Relaxed surfaces of Nb5Cr7O24 (Cmm2)

Miller indices refer to the conventional cell with roughly a = 6.5 Å, b = 19.6 Å, c = 6.0 Å. A slab's termination, or an adsorbate's site, needn't be the most stable one. Unless it was free, the lattice is the bulk crystal's, which may come from another functional.

A (010) slab (7 Cr, 5 Nb and 24 O atoms, net moment 19 μB), relaxed in RPBE with the first 22 atoms held:
36
Lattice="6.0311 0 0 0 6.6253 0 0 0 24.1123" pbc="T T F"
O 1.589 0 6.243
O 4.503 0 6.252
Nb 0.038 0 7.244
O 0.018 2.084 7.372
O 3.023 2.062 7.419
O 0.018 4.541 7.372
O 3.023 4.564 7.419
Cr 3.066 0 7.52
Cr 1.55 3.313 7.607
Cr 4.509 3.313 7.56
O 1.514 0 8.814
O 4.484 0 8.838
O 1.501 3.313 9.484
O 4.533 3.313 9.454
Nb 5.976 3.313 10.736
Nb 1.605 0 10.81
Cr 4.52 0 10.832
O 0 1.279 10.796
O 2.997 1.331 10.807
Cr 3.024 3.313 10.775
O 0 5.346 10.796
O 2.997 5.294 10.807
O 1.538 3.313 12.094
O 4.578 3.313 12.142
O 1.499 0 12.827
O 4.539 0 12.853
Nb 1.558 3.313 13.967
Cr 4.512 3.313 14.042
Cr 3 0 14.17
O 2.972 2.037 14.283
O 0.008 2.093 14.338
O 0.008 4.532 14.338
O 2.972 4.588 14.283
Nb 5.955 0 14.406
O 1.497 0 15.399
O 4.465 0 15.475

A (010) slab with H added as an adsorbate (7 Cr, 1 H, 5 Nb and 24 O atoms, net moment 20 μB), relaxed in RPBE with the first 22 atoms held:
37
Lattice="6.0311 0 0 0 6.6253 0 0 0 24.1123" pbc="T T F"
O 4.458 0 6.139
O 1.488 0 6.216
Nb 5.946 0 7.209
O 2.961 2.037 7.343
O 6.027 2.093 7.287
O 6.027 4.532 7.287
O 2.961 4.588 7.343
Cr 2.992 0 7.447
Cr 4.499 3.313 7.592
Nb 1.544 3.313 7.651
O 1.494 0 8.787
O 4.535 0 8.763
O 1.506 3.313 9.527
O 4.554 3.313 9.507
Nb 1.605 0 10.803
Cr 4.52 0 10.781
O 0 1.279 10.817
O 2.997 1.331 10.806
Cr 3.024 3.313 10.838
O 0 5.346 10.817
O 2.997 5.294 10.806
Nb 5.976 3.313 10.877
O 1.499 3.313 12.108
O 4.535 3.313 12.15
O 1.489 0 12.854
O 4.54 0 12.857
Cr 1.545 3.313 14.014
Cr 4.49 3.313 14.048
Cr 3.037 0 14.109
O 3.011 2.056 14.228
O 3.011 4.57 14.228
Nb 0.092 0 14.299
O 6.026 2.059 14.281
O 6.026 4.566 14.281
O 1.538 0 15.432
O 4.474 0 15.527
H 4.196 0 16.451

A (010) slab with H added as an adsorbate (7 Cr, 1 H, 5 Nb and 24 O atoms, net moment 20 μB), relaxed in RPBE with the first 22 atoms held:
37
Lattice="6.0311 0 0 0 6.6253 0 0 0 24.1123" pbc="T T F"
O 1.589 0 6.243
O 4.503 0 6.252
Nb 0.038 0 7.244
O 0.018 2.084 7.372
O 3.023 2.062 7.419
O 0.018 4.541 7.372
O 3.023 4.564 7.419
Cr 3.066 0 7.52
Cr 1.55 3.313 7.607
Cr 4.509 3.313 7.56
O 1.514 0 8.814
O 4.484 0 8.838
O 1.501 3.313 9.484
O 4.533 3.313 9.454
Nb 5.976 3.313 10.736
Nb 1.605 0 10.81
Cr 4.52 0 10.832
O 0 1.279 10.796
O 2.997 1.331 10.807
Cr 3.024 3.313 10.775
O 0 5.346 10.796
O 2.997 5.294 10.807
O 1.546 3.313 12.126
O 4.586 3.313 12.123
O 1.499 0 12.95
O 4.566 0 12.927
Nb 1.589 3.313 13.986
Cr 4.541 3.313 14.134
Cr 3.019 0 14.252
Nb 5.882 0 14.318
O 2.988 2.03 14.362
O 0.067 2.063 14.413
O 0.067 4.562 14.413
O 2.988 4.595 14.362
O 1.545 0 15.594
O 4.537 0 15.568
H 1.742 0 16.539

A (010) slab with OH added as an adsorbate (7 Cr, 1 H, 5 Nb and 25 O atoms, net moment 18 μB), relaxed in RPBE with the first 22 atoms held:
38
Lattice="6.0311 0 0 0 6.6253 0 0 0 24.1123" pbc="T T F"
O 4.458 0 6.139
O 1.488 0 6.216
Nb 5.946 0 7.209
O 2.961 2.037 7.343
O 6.027 2.093 7.287
O 6.027 4.532 7.287
O 2.961 4.588 7.343
Cr 2.992 0 7.447
Cr 4.499 3.313 7.592
Nb 1.544 3.313 7.651
O 1.494 0 8.787
O 4.535 0 8.763
O 1.506 3.313 9.527
O 4.554 3.313 9.507
Nb 1.605 0 10.803
Cr 4.52 0 10.781
O 0 1.279 10.817
O 2.997 1.331 10.806
Cr 3.024 3.313 10.838
O 0 5.346 10.817
O 2.997 5.294 10.806
Nb 5.976 3.313 10.877
O 1.539 3.314 12.09
O 4.557 3.31 12.105
O 4.476 0.004 12.748
O 1.541 0.008 12.802
Cr 1.573 3.319 13.943
O 3.092 2.085 14.147
O 0.052 4.555 14.123
Cr 3.119 6.601 14.064
O 0.108 2.086 14.244
O 3.012 4.564 14.196
Cr 4.529 3.306 14.381
Nb 0.113 6.619 14.365
O 4.556 6.597 15.326
O 1.648 6.616 15.375
O 4.619 3.376 16.162
H 4.05 4.082 16.528

A (010) slab with OH added as an adsorbate (7 Cr, 1 H, 5 Nb and 25 O atoms, net moment 18 μB), relaxed in RPBE with the first 22 atoms held:
38
Lattice="6.0311 0 0 0 6.6253 0 0 0 24.1123" pbc="T T F"
O 1.589 0 6.243
O 4.503 0 6.252
Nb 0.038 0 7.244
O 0.018 2.084 7.372
O 3.023 2.062 7.419
O 0.018 4.541 7.372
O 3.023 4.564 7.419
Cr 3.066 0 7.52
Cr 1.55 3.313 7.607
Cr 4.509 3.313 7.56
O 1.514 0 8.814
O 4.484 0 8.838
O 1.501 3.313 9.484
O 4.533 3.313 9.454
Nb 5.976 3.313 10.736
Nb 1.605 0 10.81
Cr 4.52 0 10.832
O 0 1.279 10.796
O 2.997 1.331 10.807
Cr 3.024 3.313 10.775
O 0 5.346 10.796
O 2.997 5.294 10.807
O 1.549 3.302 12.073
O 4.608 3.31 12.088
O 1.52 0.015 12.838
O 4.509 0.006 12.794
Nb 1.639 3.298 13.945
Cr 3.115 6.624 14.115
O 3.028 2.009 14.226
O 3.014 4.622 14.205
O 0.099 2.081 14.312
O 0.105 4.562 14.267
Nb 0.093 0.006 14.416
Cr 4.581 3.337 14.373
O 1.613 6.616 15.434
O 4.554 6.589 15.396
O 4.508 3.38 16.185
H 4.434 4.298 16.513
